Relaxed structures from a DFT study of randomly placed Ir vacancies in IrSi (Pnma); 12.0 per 100 lattice sites, or 24% of the Ir sites

They can include metastable forms, forms that only their symmetry keeps from distorting, and reference structures, such as a clean host or a free molecule. Many lattices were held, and may come from another functional. Learned potentials proposed many of the starting structures, and made any amorphous part.

A periodic cell (76 Ir and 100 Si atoms), relaxed in PBEsol with the lattice free:
176
Lattice="-5.492 -3.0888 12.3207 -5.4884 12.5177 0.0452 -11.0111 -6.2948 -6.2032" pbc="T T T"
Ir -11.055 -2.185 -4.891
Ir -13.883 0.715 -4.381
Ir -13.72 3.719 -4.375
Ir -13.8 7.244 -4.394
Si -17.467 5.517 -3.576
Si -11.98 -3.851 -3.472
Si -11.933 5.35 -3.532
Si -12.014 2.222 -3.364
Si -12.133 8.665 -3.362
Si -11.988 -0.722 -3.26
Si -6.946 -0.747 -3.076
Si -15.639 0.91 -2.701
Si -15.498 3.856 -2.707
Si -9.709 -5.329 -2.604
Si -9.907 3.696 -2.636
Si -10.068 7.017 -2.614
Si -9.933 -2.086 -2.465
Si -9.875 0.573 -2.477
Ir -13.702 5.431 -1.907
Ir -8.103 8.419 -1.875
Ir -13.773 -4.086 -1.776
Ir -13.833 -0.693 -1.833
Ir -13.887 2.316 -1.793
Ir -8.302 5.385 -1.767
Ir -16.476 5.547 -1.356
Ir -10.98 -3.894 -1.321
Ir -5.48 -0.69 -1.321
Ir -5.587 2.262 -1.263
Ir -11.091 8.858 -1.257
Ir -10.976 2.216 -1.153
Ir -10.997 5.281 -1.227
Ir -5.571 5.254 -1.196
Si -7.071 10.177 -0.584
Si -7.258 -2.181 -0.451
Si -18.026 3.854 -0.451
Si -12.581 7.073 -0.541
Si -12.847 -2.334 -0.439
Si -7.282 0.766 -0.408
Si -7.382 3.609 -0.397
Si -12.781 0.725 -0.313
Si -1.509 0.893 -0.254
Si -12.73 3.847 -0.308
Si -7.058 6.925 -0.32
Si -12.947 -5.666 -0.146
Si -9.373 -0.787 0.037
Si -9.315 -3.871 0.3
Si -3.573 -0.72 0.338
Si -14.679 5.55 0.315
Si -9.199 8.61 0.285
Si -3.929 8.553 0.282
Si -14.962 -0.701 0.379
Si -14.898 2.43 0.435
Si -3.769 2.376 0.356
Si -9.217 2.394 0.535
Si -9.239 5.438 0.493
Si -4.026 5.489 0.512
Si -14.769 -4.111 0.554
Ir -16.523 -2.465 1.113
Ir -11.007 -2.335 1.129
Ir -11.058 -5.426 1.231
Ir -5.446 -2.213 1.223
Ir -11.004 0.629 1.23
Ir -16.471 4.132 1.234
Ir -10.935 7.116 1.235
Ir -5.441 10.189 1.204
Ir -5.421 0.701 1.256
Ir -5.659 3.734 1.31
Ir -10.873 3.917 1.349
Ir -13.739 -2.304 1.838
Ir -8.242 -2.303 1.787
Ir -13.682 7.144 1.802
Ir -8.169 10.095 1.754
Ir -8.242 0.562 1.9
Ir -13.902 0.796 1.865
Ir -2.572 0.921 1.864
Ir -13.67 4.042 1.917
Ir -2.796 3.953 1.906
Ir -8.132 7.07 1.871
Si -17.525 -0.828 2.519
Si -17.533 2.486 2.548
Si -6.384 8.466 2.641
Si -12.135 -3.878 2.724
Si -11.934 2.295 2.747
Si -6.705 5.377 2.664
Si -11.929 8.683 2.724
Si -12.255 -6.896 2.764
Si -11.98 -0.843 2.794
Si -6.737 2.185 2.816
Si -11.981 5.535 2.812
Si -6.587 -0.815 2.89
Si -15.129 -5.588 3.139
Si -15.127 -8.343 3.295
Si -15.511 -2.505 3.333
Si -9.912 -5.466 3.421
Si -4.408 -2.313 3.392
Si -9.959 -2.112 3.55
Si -4.486 0.736 3.454
Si -15.567 0.793 3.545
Si -4.544 3.807 3.536
Si -15.389 4.089 3.534
Si -9.842 7.048 3.537
Si -9.903 0.496 3.584
Si -9.913 3.905 3.643
Ir -19.212 2.435 4.241
Ir -8.272 -3.784 4.251
Ir -13.769 -0.86 4.291
Ir -2.715 -0.797 4.299
Ir -13.743 2.379 4.34
Ir -8.123 8.688 4.305
Ir -16.418 -4.132 4.723
Ir -16.437 -6.966 4.771
Ir -16.61 -0.994 4.778
Ir -11.062 -3.903 4.944
Ir -10.904 2.147 4.921
Ir -16.513 2.506 4.883
Ir -5.658 5.462 4.886
Ir -5.61 2.148 5.023
Ir -16.542 5.62 5.01
Ir -11.065 5.667 5.044
Ir -10.955 8.707 4.989
Ir -5.477 -0.837 5.057
Si -7.274 3.837 5.541
Si -12.764 -2.492 5.641
Si -18.336 -2.458 5.744
Si -18.255 0.721 5.682
Si -12.744 0.68 5.718
Si -12.733 3.99 5.708
Si -18.265 4.069 5.696
Si -7.166 7.061 5.717
Si -7.19 -2.276 5.776
Si -12.754 7.171 5.78
Si -7.084 0.607 6.069
Si -12.317 -5.366 6.226
Si -14.783 -3.921 6.377
Si -14.804 -0.882 6.424
Si -9.329 -3.704 6.508
Si -9.259 -0.575 6.525
Si -9.205 2.043 6.546
Si -14.764 2.282 6.581
Si -20.223 2.399 6.594
Si -9.145 8.847 6.609
Si -15.19 -7.053 6.688
Si -9.37 5.513 6.683
Si -14.924 5.698 6.794
Si -3.83 -1.208 6.877
Ir -16.49 0.593 7.331
Ir -16.55 -2.375 7.37
Ir -11.005 0.736 7.359
Ir -11.022 3.743 7.408
Ir -16.544 4.038 7.469
Ir -10.932 7.276 7.49
Ir -8.254 3.762 7.775
Ir -8.133 -2.175 7.946
Ir -13.789 3.951 7.93
Ir -13.789 -2.442 8.021
Ir -13.757 0.528 8.035
Ir -8.093 7.116 7.951
Ir -13.706 7.316 7.997
Ir -13.756 -5.353 8.062
Si -6.548 -0.427 8.628
Si -6.514 2.116 8.684
Si -11.996 5.511 8.707
Si -6.278 -3.495 8.761
Si -12.026 -0.963 8.771
Si -12.15 2.244 8.868
Si -9.978 -2.251 9.437
Si -9.94 0.73 9.475
Si -10.037 3.812 9.644
Si -9.648 -5.344 9.75
Si -9.936 7.114 9.702
Ir -8.134 -3.574 10.426
Ir -8.237 -0.675 10.409
Ir -8.251 2.267 10.353
Ir -8.398 5.385 10.371
Ir -10.896 8.869 11.073
Si -7.283 0.851 11.998

A periodic cell (76 Ir and 100 Si atoms), relaxed in PBEsol with the lattice free:
176
Lattice="11.1043 3.0183 6.2006 -0.0165 -12.1719 6.2789 5.5634 -6.0176 -12.4316" pbc="T T T"
Ir 5.581 -8.24 -11.104
Ir 5.626 -5.399 -11.085
Ir 8.393 -5.366 -10.575
Si 6.758 -8.256 -8.975
Si 6.472 -11.342 -8.851
Si 6.808 -5.486 -8.778
Ir 8.284 -9.841 -8.054
Ir 11.074 -3.731 -7.473
Ir 5.514 -13.055 -7.388
Ir 5.439 -9.696 -7.414
Ir 5.518 -6.895 -7.355
Ir 11.047 -6.716 -7.441
Si 9.222 -8.087 -6.569
Si 3.861 -5.395 -6.616
Si 9.324 -5.284 -6.541
Si 7.366 -16.022 -5.875
Si 7.301 -9.677 -5.823
Si 7.108 -3.763 -5.848
Si 12.865 -3.49 -5.765
Si 7.216 -12.871 -5.696
Si 12.821 -6.668 -5.737
Si 7.277 -6.819 -5.635
Ir 11.093 -11.457 -4.97
Ir 5.665 -11.18 -4.999
Ir 5.56 -8.284 -4.928
Ir 11.016 -8.279 -4.893
Ir 5.566 -14.657 -4.841
Ir 11.08 -5.129 -4.822
Ir 11.063 -2.264 -4.697
Ir 2.759 -2.294 -4.394
Ir 8.345 -14.48 -4.328
Ir 13.833 -8.277 -4.303
Ir 2.841 -5.262 -4.33
Ir 8.281 -5.094 -4.257
Ir 13.817 -5.005 -4.202
Ir 8.266 -2.204 -4.207
Si 4.293 -16.17 -3.56
Si 4.589 -12.843 -3.576
Si 9.901 -9.89 -3.572
Si 9.87 -6.787 -3.581
Si 9.974 -12.886 -3.486
Si 4.446 -3.72 -3.451
Si 10.065 -15.965 -3.416
Si 4.426 -6.759 -3.365
Si 15.553 -6.708 -3.388
Si 4.367 -9.722 -3.296
Si 15.579 -3.702 -3.295
Si 9.946 -3.662 -3.037
Si 6.694 -8.337 -2.863
Si 12.73 -2.734 -2.946
Si 12.168 -14.404 -2.823
Si 6.645 -11.305 -2.842
Si 12.095 -11.44 -2.713
Si 6.512 -14.498 -2.642
Si 12.003 -8.366 -2.644
Si 6.853 -5.15 -2.475
Si 12.094 -5.065 -2.472
Si 6.586 -1.968 -2.526
Ir 13.857 -12.978 -1.883
Ir 8.302 -9.861 -1.87
Ir 8.286 -12.848 -1.828
Ir 13.827 -9.9 -1.785
Ir 8.378 -6.911 -1.826
Ir 13.623 -6.816 -1.843
Ir 8.203 -15.919 -1.75
Ir 5.525 -12.83 -1.307
Ir 5.485 -3.737 -1.255
Ir 11.066 -12.971 -1.156
Ir 5.45 -9.745 -1.211
Ir 5.501 -6.777 -1.203
Ir 11.051 -9.945 -1.104
Si 9.496 -2.7 -0.616
Si 3.936 -14.532 -0.459
Si 3.769 -11.325 -0.457
Si 3.894 -2.087 -0.455
Si 9.361 -5.243 -0.425
Si 14.722 -5.157 -0.412
Si 14.849 -11.441 -0.279
Si 9.492 -8.339 -0.26
Si 14.855 -8.294 -0.333
Si 9.309 -14.427 -0.184
Si 14.882 -14.43 -0.188
Si 9.342 -11.41 -0.225
Si 3.794 -8.257 -0.242
Si 4.183 -5.255 -0.003
Si 12.78 -3.721 0.135
Si 7.441 -0.841 0.051
Si 12.754 -0.781 0.146
Si 7.288 -3.809 0.329
Si 7.267 -12.917 0.392
Si 7.327 -9.863 0.439
Si 1.795 -9.752 0.406
Si 1.776 -6.96 0.442
Si 7.276 -6.782 0.438
Si 12.645 -6.793 0.367
Si 1.819 -3.562 0.385
Si 1.843 -0.959 0.359
Si 12.853 -13.113 0.526
Si 12.745 -9.818 0.539
Ir 11.12 -2.259 1.095
Ir 5.522 -14.365 1.237
Ir 11.114 -5.164 1.15
Ir 5.606 -2.166 1.2
Ir 5.533 -11.441 1.27
Ir 5.564 -8.356 1.321
Ir 11.094 -11.51 1.458
Ir 2.784 -11.483 1.825
Ir 2.784 -5.249 1.822
Ir 8.373 -2.298 1.826
Ir 8.354 0.64 1.778
Ir 13.87 -11.461 1.887
Ir 8.437 -8.297 1.913
Ir 13.861 -8.179 1.889
Ir 8.282 -5.275 1.915
Ir 13.863 -5.19 1.915
Ir 8.316 -11.485 1.996
Si 4.417 -3.652 2.643
Si 4.478 -9.864 2.738
Si 10.157 -6.789 2.665
Si 4.529 -6.686 2.708
Si 10.129 -0.757 2.737
Si 10.221 -9.685 2.773
Si 10.129 -3.721 2.799
Si 4.449 -0.773 2.774
Si 4.361 -12.962 2.912
Si 9.915 -12.895 3.193
Si 1.088 -8.441 3.393
Si 6.591 -2.225 3.416
Si 6.583 0.755 3.392
Si 12.187 0.772 3.399
Si 1.101 -11.507 3.492
Si 6.459 -5.467 3.512
Si 12.261 -5.216 3.538
Si 12.313 -2.213 3.525
Si 6.503 -11.627 3.587
Si 12.139 -8.454 3.56
Si 6.556 -8.333 3.56
Si 12.121 -11.549 3.656
Ir 13.863 -13.049 4.346
Ir 2.755 -9.905 4.341
Ir 13.835 -9.949 4.295
Ir 8.384 -9.876 4.384
Ir 8.282 -6.851 4.401
Ir 2.734 -6.81 4.372
Ir 8.327 -3.736 4.411
Ir 8.325 -0.689 4.425
Ir 11.18 -6.738 4.929
Ir 5.532 -3.714 4.929
Ir 11.17 2.236 4.938
Ir 5.539 -9.956 4.962
Ir 11.179 -3.677 5.001
Ir 11.177 -0.716 4.966
Si 9.49 -11.688 5.504
Si 9.695 -8.499 5.608
Si 4.116 -5.465 5.64
Si 3.899 -11.692 5.69
Si 3.806 -8.355 5.844
Si 9.313 -5.325 5.881
Si 9.321 -2.228 5.946
Si 9.313 0.84 5.949
Si 12.773 -9.967 6.397
Si 7.377 -9.952 6.578
Si 7.284 -6.932 6.558
Si 7.291 -3.811 6.601
Ir 11.077 -11.468 7.304
Ir 5.584 -11.43 7.43
Ir 11.116 -8.484 7.406
Ir 5.642 -8.445 7.406
Ir 11.134 -5.389 7.472
Ir 11.1 -2.191 7.551
Ir 8.319 -5.396 8.081
Si 9.973 -9.913 8.886
Si 9.998 -7.011 8.918
Si 10.056 -3.84 8.99
Ir 8.298 -9.897 10.554
Ir 11.079 -6.947 11.182

A periodic cell (76 Ir and 100 Si atoms), relaxed in PBEsol with the lattice free:
176
Lattice="5.634 -8.9684 -6.326 -11.1637 -8.9328 0.0339 -5.5514 5.9622 -12.5546" pbc="T T T"
Si -9.276 -9.82 -18.485
Ir -5.52 -8.235 -17.581
Ir -11.023 -11.13 -17.491
Ir -5.549 -5.286 -17.55
Ir -2.688 -5.234 -16.995
Ir -2.714 -2.316 -16.989
Ir -8.334 -8.312 -16.923
Si -6.628 -9.775 -16.021
Si -6.644 -6.728 -16.016
Si -6.608 -3.814 -16.014
Si -0.882 -3.739 -16.003
Si -12.049 -9.692 -15.876
Si -9.394 -10.734 -15.578
Si -4.542 0.736 -15.352
Si -4.581 -8.364 -15.338
Si -10.086 -5.232 -15.306
Si -4.538 -5.146 -15.271
Si 1.037 -5.058 -15.264
Si -4.594 -2.461 -15.269
Si -9.94 -8.391 -15.127
Ir -8.344 -12.584 -14.496
Ir -2.762 -6.751 -14.52
Ir -8.33 -0.738 -14.482
Ir -13.912 -6.715 -14.431
Ir -8.422 -6.725 -14.372
Ir -8.349 -3.719 -14.406
Ir -2.685 -3.736 -14.422
Ir -2.658 -0.797 -14.415
Ir 0.045 -6.769 -13.885
Ir -5.523 -6.803 -13.813
Ir -11.156 -3.67 -13.842
Ir -5.521 -0.806 -13.841
Ir -5.517 2.321 -13.849
Si -7.192 -10.985 -13.069
Si -7.292 -8.538 -13.119
Si -7.027 -5.134 -13.106
Si -12.805 -5.175 -13.044
Si -1.629 -5.228 -12.965
Si -12.994 -2.416 -13.001
Si -12.718 -8.174 -12.932
Si -1.734 -8.235 -12.889
Si -7.265 -2.26 -12.889
Si -1.559 -2.253 -12.911
Si -7.343 0.79 -12.848
Si -9.402 -12.535 -12.347
Si -3.807 -9.637 -12.252
Si 1.819 -6.687 -12.285
Si -3.788 -3.735 -12.283
Si -3.715 -0.771 -12.254
Si -3.728 2.256 -12.24
Si -3.667 -6.91 -12.143
Si -9.375 -3.76 -12.146
Si -9.325 -0.586 -12.121
Si -9.301 2.058 -12.072
Si -9.223 -6.71 -12.004
Si -14.847 -3.563 -11.932
Si -9.195 -9.413 -11.787
Ir 0.104 -5.156 -11.364
Ir -5.515 -11.185 -11.336
Ir -5.544 -8.199 -11.335
Ir 0.031 -8.25 -11.324
Ir -11.068 -8.113 -11.257
Ir -5.535 -5.321 -11.293
Ir -11.048 -5.221 -11.337
Ir -5.499 -2.322 -11.333
Ir -11.193 -2.244 -11.301
Ir 0.12 -2.164 -11.3
Ir -5.539 0.74 -11.309
Ir -5.487 3.772 -11.336
Ir -8.268 -14.14 -10.717
Ir -2.757 -11.215 -10.741
Ir -2.712 -5.221 -10.738
Ir -8.344 -2.226 -10.653
Ir -2.681 -2.205 -10.664
Ir -2.714 0.713 -10.682
Ir -8.304 -11.246 -10.605
Ir -13.905 -5.245 -10.593
Si -7.303 -6.766 -10.416
Si -6.707 -9.624 -9.86
Si -1.08 -6.78 -9.856
Si -1.072 -9.71 -9.84
Si -6.673 -3.874 -9.804
Si -12.189 -3.716 -9.772
Si -6.626 -0.725 -9.802
Si -6.651 2.194 -9.815
Si -6.545 -12.71 -9.728
Si -12.14 -6.648 -9.657
Si -0.938 -3.709 -9.734
Si -0.896 -0.653 -9.652
Si -4.391 -14.198 -9.164
Si -4.554 -11.139 -9.095
Si 1.031 -8.261 -9.132
Si -4.522 -8.139 -9.126
Si 1.093 -5.248 -9.117
Si -4.527 -2.307 -9.076
Si -4.516 0.721 -9.095
Si -10.004 -5.388 -9.025
Si -4.574 -5.327 -9.042
Si -10.198 -2.119 -8.995
Si -10.074 -11.093 -8.892
Si -9.994 -7.864 -8.909
Ir -2.775 -12.634 -8.192
Ir -2.812 -9.684 -8.213
Ir 2.837 -6.776 -8.173
Ir -2.83 -6.721 -8.194
Ir -8.405 -3.798 -8.167
Ir -2.771 -3.813 -8.193
Ir -8.411 -0.738 -8.186
Ir -8.328 -12.711 -8.068
Ir -8.342 -9.494 -8.092
Ir -2.712 -0.752 -8.079
Ir -2.751 2.225 -8.121
Si -7.08 -7.516 -8.043
Ir -5.506 -15.71 -7.561
Ir 0.001 -9.771 -7.594
Ir -0.006 -6.766 -7.596
Ir -5.559 -0.782 -7.559
Ir -5.533 -12.655 -7.518
Ir -5.622 -9.643 -7.546
Ir -5.626 -3.787 -7.539
Ir 0.057 -3.822 -7.509
Ir -11.144 -3.737 -7.534
Ir -11.039 -9.395 -7.326
Si -7.199 -5.5 -6.833
Si -1.747 -14.191 -6.658
Si 3.992 -8.32 -6.676
Si -7.242 -14.219 -6.567
Si -1.803 -8.207 -6.592
Si -12.85 -5.202 -6.629
Si -7.368 -2.265 -6.614
Si -1.781 -11.176 -6.513
Si -7.351 -11.069 -6.549
Si -1.811 -5.224 -6.469
Si -1.695 -2.3 -6.531
Si -1.679 0.814 -6.541
Si 1.798 -9.76 -6.002
Si 1.806 -6.797 -5.987
Si -9.327 -3.918 -5.881
Si -3.772 -3.77 -5.851
Si -3.739 -12.53 -5.795
Si -3.868 -9.74 -5.809
Si -3.825 -6.567 -5.79
Si 1.896 -3.662 -5.841
Si -3.72 -0.906 -5.817
Si -9.213 -9.59 -5.644
Si -10.393 -7.522 -5.405
Ir -5.573 -11.201 -4.959
Ir 0.018 -8.263 -5.028
Ir -11.065 -5.243 -5.01
Ir -5.623 -5.181 -5.036
Ir 0.031 -5.24 -5.004
Ir -5.526 -2.267 -5.017
Ir 0.152 -2.242 -5.016
Ir -5.523 -14.13 -4.848
Ir -2.816 -8.195 -4.39
Ir 2.831 -5.338 -4.41
Ir -2.767 0.786 -4.405
Si -1.058 -0.67 -3.699
Si -6.91 -12.526 -3.643
Si -6.675 -9.449 -3.61
Si -6.669 -6.87 -3.633
Si -12.111 -6.838 -3.471
Si -1.031 -6.701 -3.511
Si -6.717 -3.803 -3.483
Si -1.015 -3.673 -3.529
Si -4.613 -8.137 -2.897
Si -4.491 -5.2 -2.891
Si -4.496 -2.291 -2.876
Si -9.95 -10.96 -2.721
Si -10.006 -8.426 -2.641
Ir -8.382 -6.721 -1.95
Ir -2.762 -3.72 -2.022
Ir -2.773 -0.746 -1.945
Ir -5.595 -6.642 -1.276
Ir -5.592 -3.724 -1.234
Si -1.673 -2.176 -0.403
